Relaxed structures from a DFT study of an ordered monolayer of the carboxylic acid C3H6O2 (R-COOH → RCOO* + ½ H2, R = ethyl) on bare TiN(100)

They can include metastable forms, forms that only their symmetry keeps from distorting, and reference structures, such as a clean host or a free molecule. Many lattices were held, and may come from another functional. Learned potentials proposed many of the starting structures, and made any amorphous part.

A slab (6 C, 10 H, 20 N, 4 O and 20 Ti atoms), relaxed in rev-vdW-DF2 with the first 20 atoms held:
60
Lattice="0 10.77 0 -4.1423 -0.8285 0 0 0 30" pbc="T T F"
Ti -2.071 -0.414 1
N 0 0 1
N -2.485 1.657 1
Ti -0.414 2.071 1
Ti -2.9 3.728 1
N -0.828 4.142 1
N -3.314 5.799 1
Ti -1.243 6.213 1
Ti -3.728 7.87 1
N -1.657 8.285 1
N -2.071 -0.414 3.112
Ti 0 0 3.112
Ti -2.485 1.657 3.112
N -0.414 2.071 3.112
N -2.9 3.728 3.112
Ti -0.828 4.142 3.112
Ti -3.314 5.799 3.112
N -1.243 6.214 3.112
N -3.728 7.87 3.112
Ti -1.657 8.285 3.112
Ti -2.062 -0.411 5.233
Ti -0.407 2.071 5.233
Ti -2.901 3.711 5.224
N -3.321 5.798 5.24
Ti -1.25 6.211 5.238
Ti -3.736 7.885 5.224
N -4.136 -0.824 5.26
N -2.479 1.655 5.26
N -0.832 4.14 5.257
N -1.662 8.286 5.257
Ti -3.328 5.796 7.234
N -2.044 -0.397 7.307
N -0.382 2.066 7.306
N -2.927 3.741 7.307
N -3.747 7.848 7.307
Ti -2.469 1.667 7.373
Ti -0.842 4.143 7.37
N -1.258 6.21 7.375
Ti -1.669 8.279 7.37
Ti -4.122 9.936 7.374
O -2.234 1.92 9.418
O -1.035 3.846 9.409
O -1.959 8.479 9.409
O -3.805 9.797 9.418
C -1.569 2.845 9.997
C -2.834 9.201 9.997
C -1.365 2.721 11.492
C -2.684 9.406 11.49
H -2.172 -0.387 11.59
H -0.517 2.018 11.604
H -0.201 4.541 11.745
H -0.907 8.177 11.74
H -2.246 2.214 11.917
H -3.689 9.539 11.921
H -1.924 4.733 12.115
H -2.42 7.34 12.13
C -1.07 4.042 12.197
C -1.897 8.307 12.199
H -0.865 3.876 13.266
H -1.763 8.548 13.264

A slab (6 C, 10 H, 20 N, 4 O and 20 Ti atoms), relaxed in rev-vdW-DF2 with the first 20 atoms held:
60
Lattice="5.7992 3.3138 0 -3.3138 5.7992 0 0 0 30" pbc="T T F"
N 0 0 1
Ti -0.414 2.071 1
N 1.657 2.485 1
Ti 3.728 2.9 1
N -0.828 4.142 1
Ti 1.243 4.556 1
N 3.314 4.971 1
Ti -1.243 6.213 1
N 0.828 6.628 1
Ti 2.9 7.042 1
Ti 0 0 3.112
N -0.414 2.071 3.112
Ti 1.657 2.485 3.112
N 3.728 2.9 3.112
Ti -0.828 4.142 3.112
N 1.243 4.557 3.112
Ti 3.314 4.971 3.112
N -1.243 6.213 3.112
Ti 0.828 6.628 3.112
N 2.9 7.042 3.112
Ti -0.437 2.075 5.238
N 1.657 2.485 5.246
Ti 3.749 2.896 5.237
Ti 1.243 4.576 5.228
Ti -1.243 6.193 5.228
Ti 2.9 7.043 5.228
N 0.003 0.005 5.258
N -0.827 4.139 5.261
N 3.31 4.967 5.259
N 0.827 6.631 5.262
Ti 1.656 2.486 7.23
N 1.223 4.532 7.307
N -1.224 6.239 7.306
N 2.898 7.042 7.272
Ti -0.004 0.008 7.372
N -0.412 2.076 7.377
N 3.724 2.895 7.375
Ti -0.84 4.147 7.385
Ti 3.318 4.966 7.376
Ti 0.838 6.623 7.385
O -1.144 4.369 9.434
O 2.98 5.073 9.394
O -2.991 5.682 9.389
O 1.115 6.362 9.445
C -2.047 5.077 9.999
C 1.983 5.603 9.995
H 0.683 3.421 11.053
H 2.448 3.164 11.174
C -1.987 5.248 11.503
C 1.833 5.235 11.455
C 1.595 3.721 11.593
H -0.306 0.872 11.686
H -1.188 5.993 11.682
H -1.624 4.304 11.942
H 1.007 5.813 11.894
H 1.694 8.302 11.94
H 2.767 5.511 11.974
C 2.499 9.029 12.125
H 1.482 3.442 12.652
H -3.188 5.843 13.213

A slab (6 C, 10 H, 20 N, 4 O and 20 Ti atoms), relaxed in rev-vdW-DF2 with the first 20 atoms held:
60
Lattice="0 10.77 0 -4.1423 -0.8285 0 0 0 30" pbc="T T F"
Ti -2.071 -0.414 1
N 0 0 1
N -2.485 1.657 1
Ti -0.414 2.071 1
Ti -2.9 3.728 1
N -0.828 4.142 1
N -3.314 5.799 1
Ti -1.243 6.213 1
Ti -3.728 7.87 1
N -1.657 8.285 1
N -2.071 -0.414 3.112
Ti 0 0 3.112
Ti -2.485 1.657 3.112
N -0.414 2.071 3.112
N -2.9 3.728 3.112
Ti -0.828 4.142 3.112
Ti -3.314 5.799 3.112
N -1.243 6.214 3.112
N -3.728 7.87 3.112
Ti -1.657 8.285 3.112
N -2.485 1.657 5.237
Ti -0.414 2.073 5.235
Ti -2.897 3.747 5.223
Ti -1.245 6.216 5.236
Ti -3.726 7.867 5.234
Ti -2.073 10.337 5.222
N -0.824 4.146 5.257
N -3.315 5.803 5.261
N -1.656 8.28 5.263
N -0.004 10.767 5.254
Ti -2.484 1.657 7.228
N -2.101 -0.4 7.299
N -2.869 3.713 7.302
N -1.26 6.221 7.319
N -3.713 7.861 7.318
Ti -0.01 -0.002 7.365
N -0.413 2.072 7.365
Ti -0.815 4.143 7.373
Ti -3.315 5.795 7.376
Ti -1.656 8.29 7.38
O -0.546 4.379 9.426
O -3.49 5.476 9.402
O -1.521 8.638 9.426
O -0.29 10.544 9.401
C -4.03 4.487 9.999
C -1.017 9.666 9.988
H -3.01 0.5 11.009
H -1.444 1.331 11.221
C -1.341 9.932 11.442
C -3.818 4.392 11.495
C -2.073 0.506 11.589
H -2.814 3.94 11.619
H -3.207 6.465 11.707
H -1.953 9.101 11.825
H -0.401 4.503 11.909
H -0.394 9.953 12.009
C -3.879 5.747 12.2
H -0.756 6.987 12.158
H -2.319 0.7 12.645
H -3.586 5.653 13.257

A slab (3 C, 5 H, 12 N, 2 O and 12 Ti atoms), relaxed in rev-vdW-DF2 with the first 12 atoms held:
34
Lattice="-3.3138 5.7992 0 -4.1423 -0.8285 0 0 0 30" pbc="T T F"
Ti -2.071 -0.414 1
N 0 0 1
Ti -4.557 1.243 1
N -2.485 1.657 1
N -4.971 3.314 1
Ti -2.9 3.728 1
N -2.071 -0.414 3.112
Ti 0 0 3.112
N -4.557 1.243 3.112
Ti -2.485 1.657 3.112
Ti -4.971 3.314 3.112
N -2.9 3.728 3.112
Ti -4.558 1.243 5.247
N -2.486 1.657 5.246
Ti -2.9 3.75 5.231
Ti -5.386 5.363 5.231
N -0.005 0.004 5.261
N -4.968 3.309 5.26
Ti -2.487 1.656 7.242
N -2.097 -0.402 7.319
N -2.876 3.716 7.317
Ti -0.012 -0.003 7.38
N -4.558 1.242 7.383
Ti -4.964 3.319 7.378
O -4.719 3.575 9.423
O -3.528 5.509 9.434
C -4.075 4.51 10.014
H -2.15 3.111 11.397
H -3.683 2.211 11.497
C -3.922 4.38 11.513
C -3.148 3.1 11.864
H -3.412 5.277 11.895
H -4.932 4.343 11.956
H -3.023 3.007 12.953

A slab (3 C, 5 H, 12 N, 2 O and 12 Ti atoms), relaxed in rev-vdW-DF2 with the first 12 atoms held:
34
Lattice="-3.3138 5.7992 0 -4.1423 -0.8285 0 0 0 30" pbc="T T F"
Ti -2.071 -0.414 1
N 0 0 1
Ti -4.557 1.243 1
N -2.485 1.657 1
N -4.971 3.314 1
Ti -2.9 3.728 1
N -2.071 -0.414 3.112
Ti 0 0 3.112
N -4.557 1.243 3.112
Ti -2.485 1.657 3.112
Ti -4.971 3.314 3.112
N -2.9 3.728 3.112
Ti -2.072 -0.414 5.247
N -0.001 0 5.246
Ti -4.565 1.262 5.231
Ti -2.894 3.708 5.232
N -2.488 1.651 5.261
N -4.97 3.319 5.259
Ti -0.002 -0.001 7.24
N -4.576 1.221 7.319
N -2.883 3.748 7.318
N -2.073 -0.415 7.382
Ti -2.498 1.656 7.383
Ti -4.963 3.312 7.376
O -2.806 1.828 9.434
O -4.644 3.16 9.423
C -3.718 2.511 10.016
C -3.708 2.536 11.531
H -5.356 3.931 11.825
H -3.76 4.698 11.781
H -4.281 1.646 11.856
H -2.672 2.372 11.863
C -4.307 3.808 12.128
H -4.257 3.781 13.227

A slab (3 C, 5 H, 12 N, 2 O and 12 Ti atoms), relaxed in rev-vdW-DF2 with the first 12 atoms held:
34
Lattice="-3.3138 5.7992 0 -4.1423 -0.8285 0 0 0 30" pbc="T T F"
Ti -2.071 -0.414 1
N 0 0 1
Ti -4.557 1.243 1
N -2.485 1.657 1
N -4.971 3.314 1
Ti -2.9 3.728 1
N -2.071 -0.414 3.112
Ti 0 0 3.112
N -4.557 1.243 3.112
Ti -2.485 1.657 3.112
Ti -4.971 3.314 3.112
N -2.9 3.728 3.112
Ti -4.555 1.244 5.247
N -2.485 1.657 5.246
Ti -2.9 3.749 5.23
Ti -5.385 5.363 5.232
N -0.004 0.005 5.26
N -4.967 3.309 5.261
Ti -2.485 1.658 7.242
N -2.097 -0.402 7.318
N -2.874 3.716 7.317
N -4.557 1.243 7.382
Ti -4.96 3.317 7.381
Ti -3.324 5.795 7.376
O -4.747 3.59 9.432
O -3.571 5.532 9.427
C -4.183 4.579 10.016
C -4.239 4.607 11.53
H -1.547 0.885 11.745
H -5.182 4.127 11.836
H -3.94 -0.187 11.88
H -3.43 3.938 11.882
C -0.774 0.203 12.133
H -0.87 0.163 13.229

A slab (6 C, 10 H, 28 N, 4 O and 28 Ti atoms), relaxed in rev-vdW-DF2 with the first 28 atoms held:
76
Lattice="-5.7992 7.4561 0 -5.7992 -3.3138 0 0 0 30" pbc="T T F"
Ti -6.214 -1.243 1
N -4.142 -0.829 1
Ti -2.071 -0.414 1
N 0 0 1
N -6.628 0.828 1
Ti -4.557 1.243 1
N -2.485 1.657 1
N -9.113 2.485 1
Ti -7.042 2.9 1
N -4.971 3.314 1
Ti -2.9 3.728 1
Ti -9.527 4.556 1
N -7.456 4.971 1
Ti -5.385 5.385 1
N -6.214 -1.243 3.112
Ti -4.142 -0.829 3.112
N -2.071 -0.414 3.112
Ti 0 0 3.112
Ti -6.628 0.828 3.112
N -4.557 1.243 3.112
Ti -2.485 1.657 3.112
Ti -9.113 2.485 3.112
N -7.042 2.9 3.112
Ti -4.971 3.314 3.112
N -2.9 3.728 3.112
N -9.527 4.557 3.112
Ti -7.456 4.971 3.112
N -5.385 5.385 3.112
N -5.797 -3.309 5.24
Ti -6.212 -1.224 5.228
Ti -2.09 -0.407 5.224
Ti -8.683 0.398 5.221
Ti -4.556 1.227 5.242
N -9.12 2.482 5.241
Ti -7.041 2.892 5.23
N -4.967 3.309 5.249
Ti -9.502 4.581 5.219
Ti -5.411 5.375 5.228
N -4.145 -0.828 5.261
N -6.625 0.83 5.263
N -2.484 1.656 5.262
N -7.456 4.972 5.259
Ti -9.115 2.481 7.225
Ti -4.986 3.311 7.244
Ti -5.796 7.45 7.22
N -6.188 -1.259 7.308
N -2.052 -0.394 7.317
N -2.927 3.741 7.319
N -9.541 4.527 7.31
Ti -4.125 -0.826 7.379
Ti -6.63 0.818 7.388
N -4.554 1.251 7.382
Ti -2.48 1.672 7.38
N -7.053 2.897 7.375
Ti -7.462 4.978 7.38
N -5.382 5.387 7.391
O -3.906 -1.107 9.432
O -6.822 0.537 9.431
O -2.214 1.92 9.431
O -7.778 5.145 9.437
C -7.363 -0.463 10.016
C -8.797 5.664 10.012
H -9.27 3.21 11.14
H -10.787 4.151 11.098
C -7.208 -0.538 11.521
C -8.997 5.352 11.478
C -9.811 4.051 11.6
H -6.125 -0.465 11.722
H -1.558 0.619 11.759
H -7.645 0.388 11.937
H -3.099 1.472 11.95
H -3.734 -1.269 11.953
H -8.015 5.232 11.96
C -2.021 1.534 12.159
H -9.996 3.803 12.656
H -1.874 1.546 13.25

A slab (6 C, 10 H, 28 N, 4 O and 28 Ti atoms), relaxed in rev-vdW-DF2 with the first 28 atoms held:
76
Lattice="-5.7992 7.4561 0 -5.7992 -3.3138 0 0 0 30" pbc="T T F"
Ti -6.214 -1.243 1
N -4.142 -0.829 1
Ti -2.071 -0.414 1
N 0 0 1
N -6.628 0.828 1
Ti -4.557 1.243 1
N -2.485 1.657 1
N -9.113 2.485 1
Ti -7.042 2.9 1
N -4.971 3.314 1
Ti -2.9 3.728 1
Ti -9.527 4.556 1
N -7.456 4.971 1
Ti -5.385 5.385 1
N -6.214 -1.243 3.112
Ti -4.142 -0.829 3.112
N -2.071 -0.414 3.112
Ti 0 0 3.112
Ti -6.628 0.828 3.112
N -4.557 1.243 3.112
Ti -2.485 1.657 3.112
Ti -9.113 2.485 3.112
N -7.042 2.9 3.112
Ti -4.971 3.314 3.112
N -2.9 3.728 3.112
N -9.527 4.557 3.112
Ti -7.456 4.971 3.112
N -5.385 5.385 3.112
Ti -6.231 -1.234 5.223
N -4.141 -0.824 5.241
Ti -2.048 -0.39 5.219
Ti -4.553 1.259 5.232
N -9.111 2.48 5.248
Ti -7.025 2.883 5.219
Ti -2.901 3.712 5.243
Ti -9.552 4.55 5.226
N -7.463 4.968 5.241
Ti -5.386 5.376 5.229
N -5.799 -3.312 5.256
N -6.627 0.827 5.261
N -2.488 1.658 5.266
N -4.969 3.315 5.263
Ti -4.137 -0.834 7.222
Ti -9.129 2.485 7.24
Ti -7.46 4.968 7.225
N -6.194 -1.22 7.308
N -2.083 -0.442 7.319
N -4.532 1.225 7.324
N -7.072 2.913 7.312
Ti -0.007 0 7.372
N -8.7 0.421 7.378
Ti -6.621 0.843 7.379
Ti -2.472 1.654 7.391
Ti -4.974 3.303 7.388
N -9.523 4.557 7.383
N -5.396 5.385 7.376
O -0.238 0.264 9.422
O -6.44 1.123 9.434
O -2.161 1.468 9.442
O -5.238 3.05 9.437
C -1.139 0.953 10.011
C -5.874 2.11 10.022
C -0.981 1.19 11.5
C -5.932 2.148 11.533
H -4.606 -2.036 11.561
H -6.965 -1.049 11.664
H -4.474 0.546 11.81
H -3.77 2.18 11.764
H -6.067 3.195 11.848
H -6.798 1.558 11.868
H -11.069 3.82 11.927
H -1.81 0.664 12.005
C -5.432 -2.557 12.067
C -4.627 1.592 12.121
H -5.376 -2.332 13.143
H -4.65 1.625 13.221

A slab (6 C, 10 H, 28 N, 4 O and 28 Ti atoms), relaxed in rev-vdW-DF2 with the first 28 atoms held:
76
Lattice="-5.7992 7.4561 0 -5.7992 -3.3138 0 0 0 30" pbc="T T F"
Ti -6.214 -1.243 1
N -4.142 -0.829 1
Ti -2.071 -0.414 1
N 0 0 1
N -6.628 0.828 1
Ti -4.557 1.243 1
N -2.485 1.657 1
N -9.113 2.485 1
Ti -7.042 2.9 1
N -4.971 3.314 1
Ti -2.9 3.728 1
Ti -9.527 4.556 1
N -7.456 4.971 1
Ti -5.385 5.385 1
N -6.214 -1.243 3.112
Ti -4.142 -0.829 3.112
N -2.071 -0.414 3.112
Ti 0 0 3.112
Ti -6.628 0.828 3.112
N -4.557 1.243 3.112
Ti -2.485 1.657 3.112
Ti -9.113 2.485 3.112
N -7.042 2.9 3.112
Ti -4.971 3.314 3.112
N -2.9 3.728 3.112
N -9.527 4.557 3.112
Ti -7.456 4.971 3.112
N -5.385 5.385 3.112
Ti -6.233 -1.234 5.224
N -4.141 -0.824 5.24
Ti -2.047 -0.389 5.219
Ti -4.554 1.26 5.233
N -9.11 2.479 5.247
Ti -7.024 2.883 5.219
Ti -2.901 3.711 5.243
Ti -9.553 4.549 5.226
N -7.464 4.968 5.24
Ti -5.385 5.376 5.23
N -5.799 -3.312 5.255
N -6.627 0.827 5.261
N -2.488 1.657 5.266
N -4.969 3.315 5.264
Ti -4.137 -0.834 7.222
Ti -9.13 2.485 7.241
Ti -7.458 4.967 7.223
N -6.194 -1.22 7.309
N -2.083 -0.443 7.319
N -4.531 1.224 7.326
N -7.072 2.913 7.31
Ti -0.006 0 7.371
N -8.7 0.421 7.38
Ti -6.623 0.843 7.379
Ti -2.47 1.652 7.393
Ti -4.972 3.301 7.388
N -9.522 4.557 7.382
N -5.396 5.384 7.376
O -0.24 0.254 9.419
O -6.449 1.13 9.437
O -2.164 1.453 9.446
O -5.243 3.054 9.436
C -1.151 0.923 10.016
C -5.888 2.12 10.022
C -1.013 1.117 11.513
C -5.97 2.183 11.532
H -4.642 -2.299 11.644
H -6.899 -1.112 11.691
H -3.817 2.351 11.781
H -6.179 3.226 11.82
H -4.426 0.682 11.889
H -6.804 1.548 11.868
H -5.45 6.925 11.937
H -1.903 0.667 11.985
C -5.526 -2.761 12.107
C -4.643 1.73 12.154
H -5.488 -2.574 13.191
H -4.68 1.806 13.251
